Relaxed structures: amorphous As18Ge14Sb6Se62

A learned potential made each cell by melting and quenching, and set its density. DFT then relaxed only the atoms.

A cell of the glass (As15Ge11Sb5Se50), relaxed in r2SCAN-D3:
81
Lattice="13.6161 0 0 0 13.6161 0 0 0 13.6161" pbc="T T T"
Se 9.866 9.491 0.351
Se 0.357 10.736 0.615
Se 10.776 2.613 0.762
Ge 6.263 11.544 0.895
Sb 12.87 1.085 1.13
Se 4.725 13.35 1.107
Se 8.16 6.041 1.171
Se 12.148 6.74 1.748
Ge 9.91 7.574 1.72
Se 1.858 7.606 1.945
As 2.553 12.847 2.097
Se 7.829 1.27 2.53
Se 11.675 12.935 2.526
Ge 1.087 9.778 2.568
Se 7.295 10.29 2.623
Se 3.597 4.813 2.811
As 9.776 2.696 2.93
Sb 4.793 7.09 2.943
Se 3.004 10.945 3.446
Se 13.005 2.596 3.561
Se 2.983 1.11 3.688
Ge 12.076 7.686 3.918
Se 9.701 8.103 4.038
As 11.24 1.011 4.167
As 5.223 3.903 4.322
Se 6.732 5.734 4.261
Se 13.167 9.753 4.354
Ge 7.521 0.582 4.767
As 7.189 11.017 4.94
Se 5.589 12.826 4.942
As 1.221 1.859 5.081
Se 3.723 8.112 5.158
Se 9.067 12.503 5.382
Se 12.838 6.169 5.539
Se 0.134 13.543 5.993
Se 7.763 2.545 6.091
Se 4.161 4.397 6.494
Se 11.904 2.918 6.773
Ge 4.571 6.698 6.828
Se 9.41 5.319 7.123
Sb 11.239 7.146 7.332
Se 2.893 11.938 7.399
Se 6.749 7.473 7.528
Se 4.303 1.32 7.796
As 13.211 1.284 7.944
Ge 6.479 2.206 8.071
As 5.767 9.579 8.073
Se 0.355 9.256 8.214
As 4.999 12.69 8.307
As 10.713 3.96 8.62
Se 3.291 6.813 8.835
Se 11.538 13.369 8.802
Ge 2.365 10.29 9.001
Se 6.255 4.23 9.25
Se 12.229 5.743 9.257
Se 7.525 10.503 9.528
Se 7.757 0.972 9.674
As 4.137 8.78 9.835
Ge 13.439 9.411 10.527
Se 11.102 9.837 10.609
Se 4.447 12.592 10.681
As 11.007 0.857 10.898
Se 12.633 2.61 10.996
Ge 7.237 2.908 10.974
Se 1.404 11.147 11.034
As 0.584 0.645 11.1
Se 8.465 7.614 11.129
Sb 3.545 3.03 11.36
Ge 6.343 11.355 11.405
Se 9.165 3.971 11.79
Se 0.378 7.496 11.789
As 10.6 8.075 12.156
As 7.68 5.816 12.434
Se 12.474 13.078 12.392
Se 2.096 1.327 12.792
Se 5.71 2.666 12.753
Se 3.961 6.533 12.762
Se 7.705 12.632 12.894
Se 2.469 4.714 12.973
Se 5.604 9.78 13.047
Sb 2.276 8.682 13.161

A cell of the glass (As15Ge11Sb5Se51), relaxed in r2SCAN-D3:
82
Lattice="13.6755 0 0 0 13.6755 0 0 0 13.6755" pbc="T T T"
Se 2.047 11.524 0.055
Se 10.574 3.042 0.173
Se 5.908 11.687 0.5
Se 9.64 6.871 0.556
Se 0.015 6.085 0.668
Sb 1.758 8.924 0.713
Sb 8.137 9.08 0.695
Se 0.883 2.266 1.038
Ge 8.356 3.046 0.982
Se 7.686 0.827 1.492
Ge 3.241 2.176 1.462
Se 4.313 4.256 1.976
Se 6.25 7.216 2.159
As 12.057 6.195 2.448
Ge 8.456 6.283 2.499
Se 12.203 8.598 2.502
Se 8.423 4.033 3.126
Se 2.607 8.664 3.069
As 13.499 13.362 3.188
Se 3.291 0.683 3.29
Se 11.39 12.242 3.536
Se 6.362 10.274 4.007
Se 12.989 1.919 4.103
As 4.733 3.911 4.316
Se 13.509 5.844 4.38
Se 9.017 7.587 4.363
As 6.562 7.951 4.487
Sb 0.287 8.469 4.495
As 2.684 2.587 4.707
Se 0.929 12.095 4.907
Se 3.405 5.756 5.202
Se 8.37 12.873 5.538
Ge 12.366 11.653 5.644
As 5.531 0.731 6.007
Ge 12.117 1.751 6.297
Se 9.845 2.475 6.488
Se 11.815 9.616 6.474
Sb 6.865 10.963 6.459
Se 11.273 5.851 6.566
Se 3.522 1.83 6.807
Se 4.7 12.309 6.863
Se 1.185 6.998 7.225
Ge 4.304 5.918 7.392
Se 12.008 13.299 7.369
As 8.92 0.493 7.524
Se 6.555 5.154 7.456
Se 0.114 2.971 7.601
As 8.582 7.989 7.715
Se 6.779 1.646 7.829
Ge 13.211 5.267 7.793
Se 1.883 10.325 7.892
Se 4.776 8.159 8.087
Se 9.819 6.091 8.512
As 0.398 8.644 8.835
As 6.704 6.991 9.018
Se 9.253 9.894 9.07
Se 1.863 13.543 9.147
Se 3.272 4.632 9.157
Se 13.002 5.629 10.141
As 2.156 11.348 10.081
Se 11.305 1.786 10.465
Ge 1.708 5.843 10.475
Se 12.475 11.576 10.464
Se 4.532 11.342 10.576
Se 1.953 8.165 10.71
Se 6.779 0.445 11.143
As 7.884 2.624 11.135
Se 1.329 0.856 11.189
Sb 9.598 8.531 11.173
Ge 12.76 0.117 11.327
Se 7.129 8.514 12.071
As 9.772 1.401 12.263
Se 2.367 4.656 12.423
Se 9.828 10.685 12.673
Ge 4.112 10.816 12.848
As 12.313 10.933 12.801
Se 7.023 3.955 12.908
Se 4.127 1.369 13.116
As 0.195 3.985 13.172
Ge 6.178 0.247 13.432
Se 4.154 8.513 13.352
Se 12.215 13.193 13.589

A cell of the glass (As14Ge12Sb4Se49), relaxed in r2SCAN-D3:
79
Lattice="13.4958 0 0 0 13.4958 0 0 0 13.4958" pbc="T T T"
Se 3.715 9.396 0.157
Se 4.014 4.089 0.314
Ge 1.785 3.345 0.445
Se 10.486 10.482 0.401
As 13.028 0.639 0.528
Se 7.663 12.319 0.667
Se 10.738 2.888 0.925
As 1.536 8.889 1.035
As 3.591 11.624 1.124
Se 7.629 5.166 1.219
Se 13.468 11.912 1.3
Se 11.455 6.376 1.362
Se 1.923 6.678 1.812
Ge 5.776 12.39 2.043
Ge 9.802 4.766 2.093
As 9.171 11.139 2.263
Se 4.93 1.097 2.445
Se 0.668 3.595 2.496
As 0.65 1.156 2.693
Se 5.228 7.98 3.262
Se 2.768 11.156 3.324
Sb 11.832 11.985 3.405
Se 9.736 8.827 3.637
As 3.103 7.052 3.91
Se 3.965 4.816 4.005
Se 12.23 0.951 4.148
Se 6.507 11.442 4.13
Ge 4.622 10.011 4.29
Se 9.683 4.37 4.421
Se 7.565 5.352 4.733
As 4.619 0.633 4.792
Se 13.202 10.373 4.867
Se 2.445 1.634 5.263
Se 6.088 2.355 5.579
Ge 2.607 3.953 5.744
Se 0.317 4.62 5.787
Sb 10.926 9.458 5.8
Se 9.971 11.902 5.974
Se 7.565 9.094 6.267
Se 3.697 9.613 6.423
As 8.05 6.693 6.65
As 7.544 1.055 7.042
Se 5.82 6.318 7.473
Ge 5.601 8.693 7.506
As 12.747 1.019 7.702
Se 11.069 2.677 7.687
Se 2.376 12.614 7.905
Ge 11.207 12.57 7.934
Se 3.164 4.392 8.01
Se 6.039 12.896 7.955
As 4.108 0.812 8.171
Sb 0.527 4.249 8.362
Se 7.509 2.867 8.617
Se 12.587 10.848 8.731
Se 13.405 6.714 9.187
Se 9.49 12.979 9.536
Se 8.877 8.222 9.562
Se 5.251 9.579 9.669
Sb 9.595 2.085 10.001
Se 13.2 0.871 10.142
Ge 1.862 13.16 10.118
As 7.511 10.055 10.374
Se 3.78 0.933 10.596
Ge 12.432 11.874 11.011
Se 10.47 8.861 11.102
Se 6.322 5.539 11.309
Ge 0.945 6.594 11.297
Se 3.283 6.782 11.325
As 4.155 4.489 11.403
Se 9.885 5.184 11.444
Se 1.389 11.384 11.507
Se 0.247 4.294 12.091
Se 7.675 1.914 12.275
Ge 7.89 4.168 12.542
Se 7.074 9.075 12.549
Se 0.034 8.267 12.687
Se 1.784 1.098 13.234
Ge 11.487 4.736 13.157
As 9.255 8.474 13.229

A cell of the glass (As15Ge11Sb5Se50), relaxed in r2SCAN-D3:
81
Lattice="13.6161 0 0 0 13.6161 0 0 0 13.6161" pbc="T T T"
As 13.017 10.028 0.418
As 1.225 11.782 0.374
Se 1.105 8.364 0.522
Sb 6.347 4.017 0.556
Se 11.955 3.088 0.706
As 13.052 5.294 0.708
Se 8.224 9.796 0.94
Se 5.463 12.553 0.929
Ge 7.802 12.117 1.249
Se 3.861 2.637 1.266
Se 11.475 7.025 1.304
Se 7.441 2.129 1.995
Ge 5.372 0.948 2.165
Se 2.239 11.296 2.518
Se 0.818 1.24 2.807
As 10.57 0.158 2.946
Se 8.412 12.78 3.437
Se 8.86 7.553 3.518
As 10.056 2.54 3.723
Se 1.277 5.184 3.68
As 11.244 7.271 3.762
Se 11.702 9.63 3.82
Ge 2.308 13.281 3.831
Se 8.384 5.326 4.122
As 5.469 8.48 4.237
Se 4.473 0.664 4.333
Ge 0.758 2.99 4.418
Se 4.875 4.79 4.355
Se 3.053 8.243 4.527
Se 5.407 10.875 4.574
Se 11.699 12.894 4.834
Se 12.013 3.103 5.158
Ge 3 5.961 5.17
Se 8.623 1.861 5.551
Ge 6.621 5.665 5.724
Sb 10.127 10.252 5.858
Se 1.763 12.379 5.935
Se 1.85 2.589 6.42
Se 6.312 7.896 6.4
Se 0.347 8.328 6.521
Ge 11.691 1.021 6.634
Ge 0.56 0.584 6.919
Se 10.161 7.814 6.891
Se 5.201 10.985 6.929
As 9.108 3.511 7.32
As 6.68 12.856 7.352
Se 2.831 5.796 7.526
Se 6.851 4.354 7.683
As 2.361 8.184 7.808
Se 11.741 11.015 7.754
Sb 12.156 8.5 8.366
Ge 9.974 13.559 8.45
Se 4.999 0.498 8.521
Se 8.058 11.942 9.144
Se 1.232 0.165 9.152
Se 8.802 2.053 9.174
Se 12.775 3.168 9.287
Se 10.032 5.812 9.796
Se 1.564 7.793 10.089
Se 4.882 10.656 10.292
As 13.209 1.17 10.603
Se 11.234 13.468 10.588
As 8.01 4.862 10.725
Se 4.686 6.776 10.827
As 1.451 10.129 10.798
Sb 5.634 13.092 10.804
Ge 11.518 4.32 10.945
Se 6.953 6.959 11.372
Se 12.795 10.237 11.637
Se 2.421 3.911 11.711
Se 3.218 0.09 11.886
Se 6.131 2.669 11.948
Se 12.934 5.915 12.043
Sb 8.713 10.562 12.07
Se 6.111 10.104 12.258
Ge 3.881 2.211 12.502
As 10.347 2.85 12.595
Se 3.535 5.75 12.644
As 2.586 9.918 13.015
Se 9 12.987 13.02
Se 8.893 4.763 13.088

A cell of the glass (As13Ge11Sb5Se48), relaxed in r2SCAN-D3:
77
Lattice="13.3965 0 0 0 13.3965 0 0 0 13.3965" pbc="T T T"
Se 1.756 10.664 0.002
Se 7.914 7.389 0.085
Se 0.029 0.729 0.386
Se 11.603 9.221 0.361
Se 5.27 12.815 0.824
Se 1.463 6.871 0.889
Ge 0.442 9.043 1.127
Ge 1.024 2.77 1.161
Se 8.813 0.709 1.703
As 3.169 13.341 1.887
Se 9.048 4.649 1.995
Se 7.763 10.365 2.141
Se 3.141 2.357 2.22
Se 5.596 5.113 2.354
As 7.535 6.496 2.351
Se 12.933 3.963 2.547
Se 4.19 8.76 2.709
Sb 6.909 12.697 2.829
As 0.547 6.123 2.986
Se 11.434 12.348 3.162
As 0.358 11.838 3.395
Se 0.371 9.431 3.469
Ge 4.346 6.674 3.64
Se 3.708 12.69 4.178
Se 10.57 2.297 4.347
Se 2.412 5.396 4.289
Se 10.354 8.742 4.256
As 8.008 9.422 4.344
Ge 10.744 10.974 4.954
Sb 4.956 9.523 5.329
Se 0.515 1.156 5.491
Sb 3.078 1.461 5.536
Se 8.679 5.472 5.483
As 10.832 4.337 5.579
Se 5.481 6.995 5.694
Se 8.517 11.428 5.678
As 0.79 12.117 5.839
As 9.649 1.116 6.237
Se 2.496 9.3 6.189
Se 7.262 1.675 6.252
Se 12.149 11.35 6.811
Ge 7.854 3.851 6.97
Se 3.587 13.258 7.605
Se 10.172 3.157 7.687
Se 5.688 10.022 8.058
Ge 3.489 9.354 8.339
Se 6.385 4.926 8.369
Se 8.797 12.74 8.813
Se 3.011 3.484 8.922
Se 9.229 9.154 9.089
Ge 2.484 1.176 9.196
Se 11.381 6.27 9.201
Se 3.456 7.186 9.287
Se 0.128 1.155 9.641
Sb 5.402 2.874 9.678
Se 2.117 10.608 9.824
As 8.696 1.359 10.139
Ge 9.725 11.124 10.281
Se 12.069 11.186 10.57
Sb 5.639 7.531 10.678
As 10.249 7.752 10.731
As 11.253 4.438 10.792
Se 8.839 4.408 11.185
Se 3.202 0.491 11.376
As 12.326 8.997 11.462
Se 6.946 0.8 11.709
Se 10.507 1.03 11.707
As 2.549 9.114 11.683
Ge 1.091 1.512 11.795
Se 5.62 3.872 12.077
Se 4.878 9.544 12.099
Se 4.364 5.818 12.207
Se 1.361 3.788 12.428
Se 8.733 10.977 12.459
Se 11.664 5.684 12.812
Ge 8.796 13.303 12.915
Ge 9.334 5.528 13.22

A cell of the glass (As15Ge11Sb5Se50), relaxed in r2SCAN-D3:
81
Lattice="13.6161 0 0 0 13.6161 0 0 0 13.6161" pbc="T T T"
Sb 12.902 8.907 0.076
Se 1.44 10.352 0.089
Sb 7.972 6.319 0.538
Se 7.73 9.978 0.569
As 0.386 3.173 0.84
Se 8.888 4 1.333
Se 4.707 2.669 1.351
Se 4.297 11.451 1.67
Se 7.642 13.482 1.922
Se 1.497 4.632 2.395
Se 0.236 13.165 2.513
Se 12.969 8.614 2.727
Ge 7.291 9.204 2.802
As 2.844 2.739 2.939
Se 5.769 7.377 2.948
Se 10.289 11.795 3.067
Ge 5.873 12.463 3.142
Se 10.608 1.532 3.333
As 6.078 2.318 3.311
Se 9.356 8.123 3.283
Se 2.853 9.256 3.401
Ge 11.1 9.681 3.697
As 11.962 13.223 4.002
Se 12.088 3.192 4.068
As 4.515 3.992 4.2
Se 6.815 10.763 4.521
Se 5.052 0.487 4.578
As 1.274 10.47 4.725
Se 8.958 5.298 5.072
Sb 4.536 8.313 5.121
Se 2.756 6.438 5.533
Ge 10.788 4.01 5.909
As 0.151 8.527 5.939
As 7.09 4.133 6.026
Se 11.638 9.733 6.007
Se 3.96 3.049 6.327
Se 2.901 11.32 6.317
Se 10.072 2.185 7.216
Se 12.007 5.621 7.189
Se 6.061 5.917 7.328
As 8.114 8.782 7.252
As 3.723 5.196 7.376
Se 0.579 2.873 7.476
Se 8.943 11.028 7.693
Se 13.118 12.656 7.715
As 6.645 11.717 7.928
As 8.248 3.499 8.147
Ge 1.357 11.188 8.09
Se 0.626 8.954 8.242
Se 5.986 9.415 8.262
Se 6.667 1.734 8.444
Ge 0.547 0.893 8.753
As 12.706 4.101 8.931
Se 9.021 7.364 8.957
Se 2.819 0.406 9.276
Se 0.542 5.833 9.88
Se 9.794 13.367 9.928
Se 4.241 6.819 9.955
Se 2.396 11.859 10.118
Ge 7.588 0.593 10.297
Se 6.296 12.233 10.289
Se 13.3 1.458 10.902
As 8.251 8.482 10.938
Se 9.97 3.581 10.976
Ge 10.969 1.41 11.1
Sb 2.755 8.559 11.243
Ge 5.986 7.449 11.44
Ge 0.868 5.226 12.142
Se 9.669 7.075 12.288
Se 7.005 1.667 12.364
Se 4.863 9.248 12.539
Se 6.124 5.423 12.646
Se 2.065 3.253 12.663
Ge 9.063 2.713 13.005
Se 2.013 7.005 13.222
Se 11.489 11.061 13.283
Se 12.534 4.775 13.4
Se 4.947 12.701 13.406
Se 10.709 1.057 13.453
As 7.338 12.301 13.486
Sb 13.58 12.521 13.596
